Relaxed surfaces of Gd2WO6 (P212121)

Miller indices refer to the conventional cell with roughly a = 5.3 Å, b = 9.2 Å, c = 10.0 Å. A slab's termination, or an adsorbate's site, needn't be the most stable one. Unless it was free, the lattice is the bulk crystal's, which may come from another functional.

A (120) slab (24 Gd, 72 O and 12 W atoms), relaxed in r2SCAN:
108
Lattice="10.0153 0 0 0 13.9811 0 0 0 25.8912" pbc="T T F"
O 0.43 9.111 7.706
O 2.235 0.539 7.755
O 9.683 12.443 8.29
O 3.667 2.85 8.442
O 2.619 6.475 8.444
O 0.101 6.521 8.633
O 2.988 9.004 8.6
O 4.536 13.448 8.615
O 7.369 3.196 8.678
W 1.388 7.945 8.655
O 5.641 9.767 8.791
W 3.507 1.08 8.889
O 0.062 2.61 8.892
Gd 3.782 11.142 8.904
Gd 0.349 0.216 9.145
Gd 1.252 4.59 9.111
O 6.455 6.079 9.153
Gd 4.684 7.405 9.237
Gd 9.657 10.692 9.383
Gd 5.455 3.815 9.744
O 8.185 0.915 9.935
W 8.535 2.787 9.992
O 7.974 8.947 10.014
O 7.56 11.531 10.027
O 1.881 11.573 10.023
Gd 8.277 6.593 10.127
Gd 6.321 13.531 10.146
O 5.008 1.439 10.196
O 2.402 0.986 10.31
O 0.965 8.414 10.316
O 9.341 4.586 10.353
W 6.534 9.999 10.431
O 4.288 5.603 10.544
O 5.037 11.487 10.629
O 5.282 8.631 11.038
O 7.125 3.405 11.197
O 2.001 4.52 11.162
O 0.326 13.237 11.225
O 9.607 2.328 11.638
O 0.075 10.518 11.795
W 1.517 11.873 11.882
O 4.361 3.442 12.016
W 3.48 5.222 12.228
O 7.331 7.09 12.222
Gd 3.707 1.222 12.287
O 3.164 7.076 12.319
O 6.756 10.303 12.343
O 5.67 13.716 12.278
O 2.617 10.426 12.367
O 2.919 12.989 12.38
O 9.955 6.522 12.46
Gd 1.324 8.481 12.587
Gd 0.293 4.18 12.682
Gd 4.671 11.434 12.905
Gd 9.679 0.563 12.984
Gd 5.3 7.817 13.208
Gd 6.332 3.516 13.303
O 4.947 5.474 13.43
O 7.624 1.571 13.522
O 1.748 1.694 13.546
O 7.927 12.988 13.51
O 8.172 4.921 13.571
Gd 8.714 10.775 13.604
O 0.663 12.262 13.612
O 2.323 4.907 13.668
W 8.488 6.775 13.662
O 9.368 8.554 13.874
W 6.524 0.123 14.008
O 5.083 1.478 14.095
O 4.599 9.669 14.251
O 7.008 7.476 14.728
O 2.117 8.592 14.692
O 5.335 12.74 14.664
O 0.274 3.366 14.852
O 0.029 0.51 15.261
O 9.295 6.394 15.347
W 1.526 1.998 15.459
O 4.333 7.41 15.536
O 5.972 3.581 15.574
O 7.411 11.01 15.581
O 0.001 10.559 15.693
Gd 1.315 12.447 15.743
Gd 3.268 5.403 15.763
O 6.889 0.424 15.866
O 2.553 0.466 15.864
O 2.966 3.05 15.876
W 3.528 9.209 15.897
O 3.178 11.082 15.954
Gd 0.447 8.182 16.146
Gd 4.649 1.305 16.507
Gd 9.692 4.592 16.653
O 1.446 5.918 16.738
Gd 5.358 11.78 16.745
Gd 6.258 7.405 16.779
Gd 8.79 0.855 16.986
O 5.07 9.386 16.997
W 8.516 10.918 17.002
O 0.632 2.229 17.099
W 6.395 4.051 17.235
O 2.362 8.801 17.212
O 7.996 2.992 17.29
O 5.108 5.475 17.256
O 9.545 12.531 17.275
O 7.626 5.522 17.446
O 8.678 9.149 17.45
O 4.677 13.534 17.6
O 7.243 11.459 18.135
O 5.438 2.886 18.184

A (120) slab with H added as an adsorbate (24 Gd, 1 H, 72 O and 12 W atoms, net moment 1 μB), relaxed in r2SCAN with the first 74 atoms held:
109
Lattice="10.0153 0 0 0 13.9811 0 0 0 25.8912" pbc="T T F"
O 2.235 0.539 6.505
O 0.43 9.111 6.456
O 9.683 12.443 7.04
O 3.667 2.85 7.192
O 2.619 6.475 7.194
O 7.369 3.196 7.428
O 0.101 6.521 7.383
W 1.388 7.945 7.405
O 2.988 9.004 7.35
O 4.536 13.448 7.365
O 5.641 9.767 7.541
W 3.507 1.08 7.639
O 0.062 2.61 7.642
Gd 3.782 11.142 7.654
Gd 0.349 0.216 7.895
Gd 1.252 4.59 7.861
O 6.455 6.079 7.903
Gd 4.684 7.405 7.987
Gd 9.657 10.692 8.133
Gd 5.455 3.815 8.494
O 8.185 0.915 8.685
W 8.535 2.787 8.742
O 7.974 8.947 8.764
O 7.56 11.531 8.777
O 1.881 11.573 8.773
O 5.008 1.439 8.946
Gd 8.277 6.593 8.877
Gd 6.321 13.531 8.896
O 2.402 0.986 9.06
O 9.341 4.586 9.103
O 0.965 8.414 9.066
W 6.534 9.999 9.181
O 4.288 5.603 9.294
O 5.037 11.487 9.379
O 5.282 8.631 9.788
O 7.125 3.405 9.947
O 2.001 4.52 9.912
O 0.326 13.237 9.975
O 9.607 2.328 10.388
O 0.075 10.518 10.545
W 1.517 11.873 10.632
O 4.361 3.442 10.766
Gd 3.707 1.222 11.037
W 3.48 5.222 10.978
O 7.331 7.09 10.972
O 5.67 13.716 11.028
O 3.164 7.076 11.069
O 6.756 10.303 11.093
O 2.617 10.426 11.117
O 2.919 12.989 11.13
O 9.955 6.522 11.21
Gd 1.324 8.481 11.337
Gd 0.293 4.18 11.432
Gd 9.679 0.563 11.734
Gd 4.671 11.434 11.655
Gd 5.3 7.817 11.958
Gd 6.332 3.516 12.053
O 4.947 5.474 12.18
O 7.624 1.571 12.272
O 1.748 1.694 12.296
O 8.172 4.921 12.321
O 7.927 12.988 12.26
O 2.323 4.907 12.418
W 8.488 6.775 12.412
Gd 8.714 10.775 12.354
O 0.663 12.262 12.362
O 9.368 8.554 12.624
W 6.524 0.123 12.758
O 5.083 1.478 12.845
O 4.599 9.669 13.001
O 2.117 8.592 13.442
O 5.335 12.74 13.414
O 7.008 7.476 13.478
O 0.274 3.366 13.602
O 0.06 0.52 14.008
O 9.295 6.407 14.105
W 1.515 1.992 14.204
O 5.959 3.53 14.343
O 4.346 7.373 14.28
O 7.423 10.994 14.346
O 10.004 10.585 14.433
Gd 3.249 5.408 14.505
Gd 1.376 12.409 14.481
O 2.603 0.479 14.645
O 6.851 0.454 14.639
O 2.99 3.039 14.605
W 3.557 9.17 14.669
O 3.214 11.157 14.763
Gd 0.474 8.215 14.88
Gd 4.654 1.412 15.138
Gd 9.682 4.607 15.399
Gd 5.378 11.648 15.406
O 1.44 5.902 15.506
Gd 6.233 7.406 15.525
Gd 8.792 0.851 15.716
O 0.643 2.23 15.849
O 5.208 9.417 15.758
W 8.548 10.964 15.776
W 6.388 4.033 16.002
O 5.092 5.43 16.026
O 2.381 8.812 15.983
O 9.596 12.554 16.048
O 7.997 2.981 16.064
O 7.612 5.499 16.202
O 8.763 9.241 16.301
O 4.723 13.562 16.517
O 5.431 2.819 16.918
O 7.242 11.564 16.857
H 4.877 13.675 17.458

A (120) slab (24 Gd, 72 O and 12 W atoms), relaxed in HSE06+D4 with the first 74 atoms held:
108
Lattice="10.0153 0 0 0 13.9811 0 0 0 25.8912" pbc="T T F"
O 2.235 0.539 6.505
O 0.43 9.111 6.456
O 9.683 12.443 7.04
O 3.667 2.85 7.192
O 2.619 6.475 7.194
O 7.369 3.196 7.428
O 0.101 6.521 7.383
W 1.388 7.945 7.405
O 2.988 9.004 7.35
O 4.536 13.448 7.365
O 5.641 9.767 7.541
W 3.507 1.08 7.639
O 0.062 2.61 7.642
Gd 3.782 11.142 7.654
Gd 0.349 0.216 7.895
Gd 1.252 4.59 7.861
O 6.455 6.079 7.903
Gd 4.684 7.405 7.987
Gd 9.657 10.692 8.133
Gd 5.455 3.815 8.494
O 8.185 0.915 8.685
W 8.535 2.787 8.742
O 7.974 8.947 8.764
O 7.56 11.531 8.777
O 1.881 11.573 8.773
O 5.008 1.439 8.946
Gd 8.277 6.593 8.877
Gd 6.321 13.531 8.896
O 2.402 0.986 9.06
O 9.341 4.586 9.103
O 0.965 8.414 9.066
W 6.534 9.999 9.181
O 4.288 5.603 9.294
O 5.037 11.487 9.379
O 5.282 8.631 9.788
O 7.125 3.405 9.947
O 2.001 4.52 9.912
O 0.326 13.237 9.975
O 9.607 2.328 10.388
O 0.075 10.518 10.545
W 1.517 11.873 10.632
O 4.361 3.442 10.766
Gd 3.707 1.222 11.037
W 3.48 5.222 10.978
O 7.331 7.09 10.972
O 5.67 13.716 11.028
O 3.164 7.076 11.069
O 6.756 10.303 11.093
O 2.617 10.426 11.117
O 2.919 12.989 11.13
O 9.955 6.522 11.21
Gd 1.324 8.481 11.337
Gd 0.293 4.18 11.432
Gd 9.679 0.563 11.734
Gd 4.671 11.434 11.655
Gd 5.3 7.817 11.958
Gd 6.332 3.516 12.053
O 4.947 5.474 12.18
O 7.624 1.571 12.272
O 1.748 1.694 12.296
O 8.172 4.921 12.321
O 7.927 12.988 12.26
O 2.323 4.907 12.418
W 8.488 6.775 12.412
Gd 8.714 10.775 12.354
O 0.663 12.262 12.362
O 9.368 8.554 12.624
W 6.524 0.123 12.758
O 5.083 1.478 12.845
O 4.599 9.669 13.001
O 2.117 8.592 13.442
O 5.335 12.74 13.414
O 7.008 7.476 13.478
O 0.274 3.366 13.602
O 0.036 0.518 13.992
O 9.29 6.404 14.083
W 1.524 2.001 14.195
O 5.98 3.575 14.306
O 4.317 7.406 14.267
O 7.422 10.991 14.323
O 10.014 10.572 14.42
Gd 3.248 5.402 14.504
Gd 1.322 12.449 14.477
O 6.887 0.423 14.598
O 2.54 0.474 14.607
O 2.957 3.044 14.605
W 3.523 9.209 14.63
O 3.178 11.071 14.687
Gd 0.449 8.188 14.883
Gd 4.635 1.283 15.243
Gd 9.68 4.596 15.379
O 1.429 5.915 15.472
Gd 6.223 7.383 15.503
Gd 5.363 11.762 15.476
Gd 8.793 0.862 15.703
O 5.06 9.37 15.724
W 8.533 10.927 15.732
O 0.63 2.228 15.825
O 2.368 8.803 15.941
O 7.99 2.993 16.008
W 6.392 4.038 15.957
O 5.099 5.452 15.966
O 9.55 12.54 15.991
O 7.606 5.508 16.17
O 8.732 9.184 16.209
O 4.674 13.511 16.319
O 5.44 2.876 16.899
O 7.262 11.468 16.854

A (120) slab with H added as an adsorbate (24 Gd, 1 H, 72 O and 12 W atoms, net moment 1 μB), relaxed in HSE06+D4 with the first 74 atoms held:
109
Lattice="10.0153 0 0 0 13.9811 0 0 0 25.8912" pbc="T T F"
O 2.235 0.539 6.505
O 0.43 9.111 6.456
O 9.683 12.443 7.04
O 3.667 2.85 7.192
O 2.619 6.475 7.194
O 7.369 3.196 7.428
O 0.101 6.521 7.383
W 1.388 7.945 7.405
O 2.988 9.004 7.35
O 4.536 13.448 7.365
O 5.641 9.767 7.541
W 3.507 1.08 7.639
O 0.062 2.61 7.642
Gd 3.782 11.142 7.654
Gd 0.349 0.216 7.895
Gd 1.252 4.59 7.861
O 6.455 6.079 7.903
Gd 4.684 7.405 7.987
Gd 9.657 10.692 8.133
Gd 5.455 3.815 8.494
O 8.185 0.915 8.685
W 8.535 2.787 8.742
O 7.974 8.947 8.764
O 7.56 11.531 8.777
O 1.881 11.573 8.773
O 5.008 1.439 8.946
Gd 8.277 6.593 8.877
Gd 6.321 13.531 8.896
O 2.402 0.986 9.06
O 9.341 4.586 9.103
O 0.965 8.414 9.066
W 6.534 9.999 9.181
O 4.288 5.603 9.294
O 5.037 11.487 9.379
O 5.282 8.631 9.788
O 7.125 3.405 9.947
O 2.001 4.52 9.912
O 0.326 13.237 9.975
O 9.607 2.328 10.388
O 0.075 10.518 10.545
W 1.517 11.873 10.632
O 4.361 3.442 10.766
Gd 3.707 1.222 11.037
W 3.48 5.222 10.978
O 7.331 7.09 10.972
O 5.67 13.716 11.028
O 3.164 7.076 11.069
O 6.756 10.303 11.093
O 2.617 10.426 11.117
O 2.919 12.989 11.13
O 9.955 6.522 11.21
Gd 1.324 8.481 11.337
Gd 0.293 4.18 11.432
Gd 9.679 0.563 11.734
Gd 4.671 11.434 11.655
Gd 5.3 7.817 11.958
Gd 6.332 3.516 12.053
O 4.947 5.474 12.18
O 7.624 1.571 12.272
O 1.748 1.694 12.296
O 8.172 4.921 12.321
O 7.927 12.988 12.26
O 2.323 4.907 12.418
W 8.488 6.775 12.412
Gd 8.714 10.775 12.354
O 0.663 12.262 12.362
O 9.368 8.554 12.624
W 6.524 0.123 12.758
O 5.083 1.478 12.845
O 4.599 9.669 13.001
O 2.117 8.592 13.442
O 5.335 12.74 13.414
O 7.008 7.476 13.478
O 0.274 3.366 13.602
O 0.062 0.537 13.983
O 9.294 6.419 14.086
W 1.514 1.996 14.189
O 5.963 3.518 14.321
O 4.346 7.359 14.259
O 7.433 10.99 14.333
O 9.997 10.604 14.407
Gd 3.234 5.421 14.494
Gd 1.397 12.397 14.466
O 6.855 0.449 14.598
O 2.59 0.491 14.63
O 2.981 3.035 14.583
W 3.565 9.167 14.664
O 3.22 11.181 14.757
Gd 0.49 8.235 14.862
Gd 4.634 1.406 15.12
Gd 9.673 4.62 15.373
Gd 5.376 11.614 15.39
O 1.427 5.897 15.491
Gd 6.204 7.395 15.5
Gd 8.807 0.856 15.685
O 0.645 2.219 15.827
O 5.243 9.407 15.752
W 8.559 10.984 15.754
O 7.994 2.977 16.017
W 6.388 4.021 15.969
O 5.09 5.399 15.991
O 2.392 8.82 15.971
O 9.601 12.571 16.01
O 7.598 5.481 16.173
O 8.808 9.288 16.301
O 4.744 13.56 16.48
O 7.26 11.588 16.824
O 5.442 2.81 16.884
H 4.892 13.666 17.419
